Relaxed structures: Fd-3m CoAl2O4(111) on P63/mmc WSe2(0001)

2 cells of CoAl2O4(111) on 6 of WSe2(0001), with [10-1] along [1-100]; the film is strained by +0.2% and +0.2% in the plane and +0.0% along its normal. The learned potential PET-MAD placed the film on the substrate, for up to three pairs of terminations. DFT then relaxed up to 6 Å on each side of the interface, with the rest of the substrate held and the rest of the film rigid, and the same atoms of each slab alone.

The interface (32 Al, 16 Co, 64 O, 48 Se and 24 W atoms), relaxed in r2SCAN+rVV10:
184
Lattice="0 5.7146 0 -9.8979 0 0 0 0 60.48" pbc="T T F"
Se -8.242 0.946 7.392
Se -4.942 0.946 7.392
Se -1.643 0.946 7.392
Se -9.892 3.803 7.392
Se -6.592 3.803 7.392
Se -3.293 3.803 7.392
W -9.894 1.898 9.056
W -6.595 1.898 9.056
W -3.296 1.898 9.056
W -8.245 4.755 9.056
W -4.945 4.755 9.056
W -1.646 4.755 9.056
Se -8.245 0.945 10.716
Se -4.945 0.945 10.716
Se -1.646 0.945 10.716
Se -9.894 3.803 10.716
Se -6.595 3.803 10.716
Se -3.296 3.803 10.716
Se -6.599 1.905 14.032
Se -3.299 1.905 14.032
Se 0 1.905 14.032
Se -8.248 4.762 14.032
Se -4.949 4.762 14.032
Se -1.65 4.762 14.032
W -8.248 0.952 15.699
W -4.949 0.952 15.699
W -1.65 0.952 15.699
W -6.599 3.81 15.699
W -3.299 3.81 15.699
W 0 3.81 15.699
Se -6.599 1.905 17.365
Se -3.299 1.905 17.365
Se 0 1.905 17.365
Se -8.248 4.762 17.365
Se -4.949 4.762 17.365
Se -1.65 4.762 17.365
Se -8.248 0.952 20.574
Se -4.949 0.952 20.574
Se -1.65 0.952 20.574
Se -6.599 3.81 20.574
Se -3.299 3.81 20.574
Se 0 3.81 20.574
W -6.599 1.905 22.24
W -3.299 1.905 22.24
W 0 1.905 22.24
W -8.248 4.762 22.24
W -4.949 4.762 22.24
W -1.65 4.762 22.24
Se -8.248 0.952 23.907
Se -4.949 0.952 23.907
Se -1.65 0.952 23.907
Se -6.599 3.81 23.907
Se -3.299 3.81 23.907
Se 0 3.81 23.907
Se -9.893 0.007 27.147
Se -6.6 0.001 27.136
Se -4.936 2.855 27.145
Se -3.276 0.004 27.154
Se -8.249 2.843 27.152
Se -1.638 2.846 27.163
W -9.89 1.897 28.834
W -6.588 1.902 28.81
W -3.293 1.908 28.827
W -8.251 4.755 28.8
W -4.945 4.771 28.795
W -1.623 4.752 28.814
Se -8.228 2.855 30.486
Se -4.947 2.889 30.46
Se -1.649 2.856 30.51
Se -9.881 5.703 30.49
Se -6.612 5.7 30.452
Se -3.269 5.692 30.456
O -4.928 0.978 32.374
Co -6.355 1.468 33.488
Al -3.927 0.314 33.576
Co -2.033 3.102 33.961
O -3.09 4.661 34.422
O -2.987 1.506 34.575
O -0.449 0.166 34.722
O -7.811 1.793 34.664
O -0.32 3.101 34.67
O -5.267 0.223 34.799
O -5.433 2.97 34.8
Al -9.452 1.611 35.457
Al -2.03 0.267 35.686
Al -4.616 4.449 35.691
Al -9.701 4.48 35.731
Al -4.545 1.621 35.822
Al -6.961 2.853 35.853
O -8.616 3.194 36.565
O -8.862 0.204 36.748
O -3.657 0.181 36.653
O -1.126 1.504 36.796
O -3.891 3.077 36.81
O -6.115 4.277 36.829
O -1.216 4.694 36.863
O -6.047 1.741 36.977
Co -7.064 0.14 37.466
Co -2.053 3.052 37.475
Al -0.391 0.275 38.025
Al -5.327 3.094 38.089
Co -3.669 0.244 38.611
Co -8.633 3.115 38.571
O -1.845 0.269 39.28
O -9.552 1.521 39.277
O -4.584 1.84 39.284
O -6.794 3.126 39.28
O -4.603 4.378 39.277
O -9.533 4.697 39.284
O -6.977 0.264 39.417
O -2.028 3.121 39.417
Al -8.627 0.259 40.379
Al -6.152 1.687 40.378
Al -1.204 1.686 40.377
Al -3.678 3.116 40.379
Al -6.153 4.543 40.377
Al -1.204 4.544 40.378
O -0.379 0.253 41.339
O -5.328 3.11 41.339
O -5.512 0.248 41.476
O -7.718 1.534 41.474
O -2.752 1.852 41.48
O -0.563 3.105 41.476
O -2.769 4.391 41.474
O -7.701 4.709 41.48
Co -3.678 0.264 42.127
Co -8.627 3.122 42.127
Al -6.977 0.258 42.707
Al -2.028 3.115 42.707
Co -0.379 0.252 43.287
Co -5.328 3.109 43.287
O -8.444 0.269 43.938
O -6.253 1.521 43.935
O -1.285 1.84 43.942
O -3.495 3.126 43.938
O -1.304 4.378 43.935
O -6.234 4.697 43.942
O -3.678 0.264 44.075
O -8.627 3.121 44.075
Al -5.327 0.259 45.037
Al -7.803 1.686 45.035
Al -2.853 1.687 45.036
Al -0.378 3.116 45.037
Al -7.802 4.544 45.036
Al -2.854 4.543 45.035
O -6.977 0.253 45.997
O -2.028 3.11 45.997
O -2.213 0.248 46.134
O -4.419 1.534 46.131
O -9.351 1.852 46.138
O -7.162 3.105 46.134
O -9.368 4.391 46.131
O -4.402 4.709 46.138
Co -0.378 0.272 46.836
Co -5.335 3.118 46.788
Al -3.675 0.25 47.319
Al -8.613 3.149 47.391
Co -6.96 0.214 47.919
Co -1.953 3.021 47.95
O -2.952 4.618 48.437
O -2.89 1.443 48.547
O -5.135 0.238 48.582
O -7.795 1.841 48.56
O -7.876 4.387 48.616
O -5.361 3.069 48.734
O -0.161 3.083 48.662
O -0.415 0.349 48.847
Al -2.071 0.025 49.58
Al -4.452 4.502 49.581
Al -4.386 1.619 49.683
Al -9.226 1.65 49.674
Al -6.974 3.143 49.73
Al -9.476 4.494 49.963
O -3.602 0.168 50.581
O -3.721 3.081 50.565
O -8.573 3.054 50.679
O -8.735 0.274 50.754
O -5.987 4.374 50.847
O -1.222 4.68 50.785
O -5.913 1.853 50.978
Co -6.941 0.279 51.158
Al -4.993 3.189 51.834
Co -2.587 4.23 51.992
O -4.016 3.757 53.103

The strained slab of Fd-3m CoAl2O4(111) alone (32 Al, 16 Co and 64 O atoms), relaxed in r2SCAN+rVV10:
112
Lattice="0 5.7146 0 -9.8979 0 0 0 0 34.56" pbc="T T F"
O -4.94 0.873 6.867
Co -6.317 1.428 8.012
Al -3.968 0.313 8.136
Co -2.058 3.114 8.722
O -3.097 4.681 9.007
O -3.003 1.494 9.149
O -7.79 1.784 9.216
O -0.301 3.095 9.247
O -0.446 0.161 9.302
O -5.278 0.225 9.383
O -5.417 2.976 9.377
Al -9.426 1.6 10.02
Al -2.032 0.263 10.263
Al -9.688 4.479 10.314
Al -4.623 4.455 10.278
Al -4.548 1.62 10.401
Al -6.951 2.846 10.407
O -8.603 3.185 11.133
O -3.658 0.18 11.235
O -8.857 0.202 11.322
O -1.128 1.499 11.369
O -3.889 3.076 11.39
O -6.116 4.274 11.408
O -1.211 4.687 11.437
O -6.048 1.741 11.55
Co -7.058 0.138 12.041
Co -2.051 3.047 12.052
Al -0.391 0.271 12.599
Al -5.329 3.088 12.664
Co -8.629 3.107 13.14
Co -3.667 0.237 13.19
O -1.843 0.261 13.853
O -9.55 1.513 13.85
O -4.582 1.832 13.857
O -6.792 3.118 13.853
O -4.601 4.37 13.85
O -9.531 4.689 13.857
O -6.975 0.256 13.99
O -2.026 3.113 13.99
Al -8.624 0.251 14.952
Al -6.15 1.678 14.951
Al -1.202 1.678 14.95
Al -3.675 3.108 14.952
Al -6.151 4.535 14.95
Al -1.201 4.536 14.951
O -0.377 0.245 15.912
O -5.325 3.102 15.912
O -5.51 0.24 16.049
O -7.716 1.526 16.047
O -0.561 3.097 16.049
O -2.767 4.383 16.047
O -2.75 1.844 16.053
O -7.699 4.701 16.053
Co -3.676 0.256 16.7
Co -8.625 3.114 16.7
Al -6.975 0.249 17.28
Al -2.026 3.107 17.28
Co -0.377 0.243 17.86
Co -5.326 3.101 17.86
O -8.442 0.261 18.511
O -6.251 1.513 18.508
O -1.283 1.832 18.515
O -3.493 3.118 18.511
O -1.302 4.37 18.508
O -6.232 4.689 18.515
O -3.676 0.256 18.648
O -8.624 3.113 18.648
Al -5.325 0.251 19.61
Al -7.801 1.678 19.608
Al -2.851 1.678 19.609
Al -0.376 3.108 19.61
Al -7.8 4.536 19.609
Al -2.852 4.535 19.608
O -6.975 0.245 20.569
O -2.026 3.102 20.569
O -2.211 0.24 20.706
O -4.417 1.526 20.704
O -9.349 1.844 20.71
O -7.16 3.097 20.706
O -9.366 4.383 20.704
O -4.4 4.701 20.71
Co -0.375 0.264 21.409
Co -5.332 3.11 21.361
Al -3.673 0.242 21.892
Al -8.611 3.141 21.964
Co -6.958 0.206 22.492
Co -1.951 3.013 22.523
O -2.95 4.61 23.01
O -2.888 1.435 23.12
O -7.793 1.833 23.133
O -5.133 0.23 23.155
O -0.158 3.075 23.234
O -7.874 4.379 23.189
O -5.359 3.061 23.306
O -0.412 0.341 23.42
Al -2.069 0.017 24.153
Al -9.224 1.642 24.247
Al -4.449 4.493 24.154
Al -4.384 1.611 24.256
Al -6.971 3.135 24.303
Al -9.474 4.486 24.536
O -3.719 3.072 25.138
O -3.599 0.16 25.154
O -8.733 0.265 25.327
O -8.571 3.046 25.252
O -5.985 4.366 25.42
O -1.22 4.672 25.358
O -5.911 1.845 25.551
Co -6.939 0.271 25.731
Al -4.991 3.181 26.407
Co -2.584 4.222 26.565
O -4.013 3.749 27.676

The interface (32 Al, 16 Co, 64 O, 48 Se and 24 W atoms), relaxed in r2SCAN+rVV10:
184
Lattice="0 5.7146 0 -9.8979 0 0 0 0 60.48" pbc="T T F"
Se -8.242 0.946 7.389
Se -4.942 0.946 7.389
Se -1.643 0.946 7.389
Se -9.892 3.803 7.389
Se -6.592 3.803 7.389
Se -3.293 3.803 7.389
W -9.894 1.898 9.052
W -6.595 1.898 9.052
W -3.296 1.898 9.052
W -8.245 4.755 9.052
W -4.945 4.755 9.052
W -1.646 4.755 9.052
Se -8.245 0.945 10.713
Se -4.945 0.945 10.713
Se -1.646 0.945 10.713
Se -9.894 3.803 10.713
Se -6.595 3.803 10.713
Se -3.296 3.803 10.713
Se -6.599 1.905 14.029
Se -3.299 1.905 14.029
Se 0 1.905 14.029
Se -8.248 4.762 14.029
Se -4.949 4.762 14.029
Se -1.65 4.762 14.029
W -8.248 0.952 15.695
W -4.949 0.952 15.695
W -1.65 0.952 15.695
W -6.599 3.81 15.695
W -3.299 3.81 15.695
W 0 3.81 15.695
Se -6.599 1.905 17.361
Se -3.299 1.905 17.361
Se 0 1.905 17.361
Se -8.248 4.762 17.361
Se -4.949 4.762 17.361
Se -1.65 4.762 17.361
Se -8.248 0.952 20.57
Se -4.949 0.952 20.57
Se -1.65 0.952 20.57
Se -6.599 3.81 20.57
Se -3.299 3.81 20.57
Se 0 3.81 20.57
W -6.599 1.905 22.237
W -3.299 1.905 22.237
W 0 1.905 22.237
W -8.248 4.762 22.237
W -4.949 4.762 22.237
W -1.65 4.762 22.237
Se -8.248 0.952 23.903
Se -4.949 0.952 23.903
Se -1.65 0.952 23.903
Se -6.599 3.81 23.903
Se -3.299 3.81 23.903
Se 0 3.81 23.903
Se -1.662 2.848 27.135
Se -4.955 2.854 27.147
Se -9.895 5.702 27.144
Se -8.236 2.852 27.153
Se -6.597 5.693 27.163
Se -3.311 5.69 27.151
W -6.583 1.885 28.814
W -3.313 1.887 28.799
W -0.007 1.903 28.795
W -4.952 4.744 28.834
W -1.649 4.75 28.809
W -8.253 4.756 28.827
Se -0.008 0.022 30.46
Se -8.23 2.826 30.456
Se -4.942 2.836 30.49
Se -1.674 2.833 30.451
Se -6.608 5.704 30.509
Se -3.289 5.702 30.485
O -9.896 3.828 32.376
Co -1.426 4.32 33.488
Al -8.898 3.162 33.579
Co -7.005 0.236 33.964
O -8.062 1.794 34.425
O -7.958 4.355 34.578
O -5.292 0.234 34.672
O -5.42 3.015 34.724
O -2.884 4.641 34.665
O -0.507 0.103 34.801
O -0.342 3.07 34.8
Al -4.525 4.459 35.458
Al -9.588 1.584 35.693
Al -4.775 1.614 35.733
Al -7.001 3.115 35.687
Al -9.517 4.469 35.823
Al -2.035 5.701 35.854
O -3.689 0.327 36.566
O -8.627 3.029 36.655
O -3.935 3.053 36.75
O -8.863 0.211 36.811
O -1.19 1.411 36.83
O -6.098 4.353 36.797
O -6.187 1.827 36.865
O -1.122 4.59 36.979
Co -7.024 0.186 37.477
Co -2.137 2.988 37.468
Al -5.363 3.123 38.026
Al -0.402 0.228 38.091
Co -3.707 0.249 38.572
Co -8.641 3.093 38.613
O -1.869 0.26 39.282
O -9.575 1.512 39.279
O -4.607 1.831 39.286
O -6.817 3.117 39.282
O -4.627 4.37 39.279
O -9.556 4.688 39.286
O -7 0.255 39.419
O -2.051 3.112 39.419
Al -8.65 0.25 40.381
Al -6.176 1.678 40.38
Al -1.227 1.677 40.379
Al -3.701 3.108 40.381
Al -6.176 4.535 40.379
Al -1.227 4.535 40.38
O -0.402 0.244 41.341
O -5.351 3.101 41.341
O -5.535 0.239 41.478
O -7.741 1.525 41.475
O -2.776 1.843 41.482
O -0.586 3.096 41.478
O -2.792 4.383 41.475
O -7.724 4.701 41.482
Co -3.701 0.256 42.128
Co -8.65 3.113 42.128
Al -7 0.249 42.709
Al -2.051 3.106 42.709
Co -0.402 0.243 43.289
Co -5.351 3.1 43.289
O -8.467 0.26 43.94
O -6.276 1.512 43.937
O -1.308 1.831 43.944
O -3.518 3.117 43.94
O -1.327 4.37 43.937
O -6.257 4.688 43.944
O -3.701 0.255 44.077
O -8.65 3.112 44.077
Al -5.35 0.25 45.039
Al -7.826 1.677 45.037
Al -2.876 1.678 45.038
Al -0.402 3.108 45.039
Al -7.825 4.535 45.038
Al -2.877 4.535 45.037
O -7 0.244 45.998
O -2.051 3.101 45.998
O -2.236 0.239 46.135
O -4.442 1.525 46.133
O -9.374 1.843 46.139
O -7.185 3.096 46.135
O -9.391 4.383 46.133
O -4.425 4.701 46.139
Co -0.409 0.252 46.79
Co -5.35 3.12 46.838
Al -8.648 3.098 47.321
Al -3.688 0.283 47.393
Co -2.034 3.063 47.921
Co -6.925 0.155 47.953
O -7.925 1.751 48.44
O -7.861 4.291 48.548
O -2.951 1.523 48.618
O -0.209 3.087 48.585
O -2.869 4.69 48.562
O -5.133 0.216 48.663
O -0.435 0.204 48.735
O -5.388 3.196 48.849
Al -9.424 1.636 49.584
Al -7.043 2.874 49.582
Al -2.048 0.278 49.732
Al -9.358 4.469 49.685
Al -4.301 4.498 49.676
Al -4.551 1.627 49.966
O -8.692 0.215 50.568
O -8.574 3.017 50.583
O -3.648 0.187 50.68
O -1.062 1.509 50.848
O -6.195 1.815 50.787
O -3.809 3.121 50.755
O -0.987 4.702 50.98
Co -2.016 3.128 51.16
Al -0.067 0.325 51.837
Co -7.563 1.372 51.994
O -8.992 0.9 53.106

The strained slab of Fd-3m CoAl2O4(111) alone (32 Al, 16 Co and 64 O atoms), relaxed in r2SCAN+rVV10:
112
Lattice="0 5.7146 0 -9.8979 0 0 0 0 34.56" pbc="T T F"
O -0.014 3.724 6.866
Co -1.391 4.281 8.011
Al -8.941 3.162 8.135
Co -7.03 0.248 8.721
O -8.07 1.815 9.005
O -7.976 4.343 9.148
O -5.274 0.23 9.247
O -2.865 4.634 9.215
O -5.419 3.01 9.301
O -0.492 0.109 9.376
O -0.353 3.073 9.382
Al -4.501 4.449 10.019
Al -9.596 1.59 10.277
Al -4.763 1.614 10.313
Al -7.004 3.112 10.262
Al -9.521 4.468 10.4
Al -2.026 5.694 10.406
O -3.678 0.319 11.132
O -8.63 3.029 11.234
O -3.931 3.051 11.321
O -8.862 0.21 11.389
O -1.191 1.408 11.406
O -6.184 1.822 11.436
O -6.101 4.348 11.369
O -1.123 4.59 11.549
Co -2.133 2.987 12.04
Co -7.023 0.181 12.051
Al -5.363 3.12 12.598
Al -0.404 0.223 12.662
Co -3.704 0.241 13.14
Co -8.641 3.086 13.189
O -9.574 1.504 13.85
O -4.625 4.362 13.85
O -1.867 0.252 13.852
O -4.606 1.823 13.856
O -6.816 3.109 13.852
O -9.555 4.68 13.856
O -6.999 0.247 13.989
O -2.05 3.104 13.989
Al -6.174 1.67 14.95
Al -1.226 1.669 14.95
Al -6.175 4.527 14.95
Al -1.225 4.527 14.95
Al -8.648 0.242 14.951
Al -3.699 3.1 14.951
O -0.4 0.236 15.911
O -5.349 3.094 15.911
O -5.534 0.231 16.048
O -7.74 1.517 16.046
O -0.585 3.088 16.048
O -2.791 4.375 16.046
O -2.774 1.835 16.052
O -7.723 4.693 16.052
Co -3.7 0.248 16.699
Co -8.649 3.105 16.699
Al -6.999 0.241 17.279
Al -2.05 3.098 17.279
Co -0.401 0.235 17.859
Co -5.35 3.092 17.859
O -8.466 0.252 18.51
O -6.275 1.504 18.507
O -1.307 1.823 18.514
O -3.517 3.109 18.51
O -1.326 4.362 18.507
O -6.256 4.68 18.514
O -3.699 0.247 18.647
O -8.648 3.104 18.647
Al -5.349 0.242 19.609
Al -7.824 1.669 19.607
Al -2.875 1.67 19.608
Al -0.4 3.1 19.609
Al -7.824 4.527 19.608
Al -2.875 4.527 19.607
O -6.999 0.236 20.569
O -2.05 3.094 20.569
O -2.235 0.231 20.706
O -4.44 1.517 20.703
O -9.373 1.835 20.71
O -7.183 3.088 20.706
O -9.389 4.375 20.703
O -4.424 4.693 20.71
Co -0.407 0.244 21.36
Co -5.348 3.112 21.408
Al -8.646 3.09 21.892
Al -3.686 0.275 21.964
Co -6.923 0.147 22.523
Co -2.032 3.055 22.492
O -7.923 1.743 23.01
O -7.86 4.283 23.118
O -2.868 4.682 23.132
O -5.131 0.208 23.234
O -2.95 1.515 23.188
O -0.207 3.079 23.155
O -0.433 0.196 23.306
O -5.386 3.188 23.419
Al -9.423 1.628 24.154
Al -7.042 2.866 24.152
Al -4.299 4.49 24.246
Al -2.047 0.27 24.302
Al -9.356 4.461 24.255
Al -4.55 1.619 24.536
O -8.691 0.207 25.138
O -3.647 0.179 25.25
O -8.572 3.009 25.153
O -3.808 3.113 25.325
O -1.06 1.501 25.418
O -6.194 1.807 25.358
O -0.985 4.694 25.55
Co -2.014 3.12 25.73
Al -0.066 0.317 26.407
Co -7.562 1.364 26.564
O -8.99 0.892 27.677
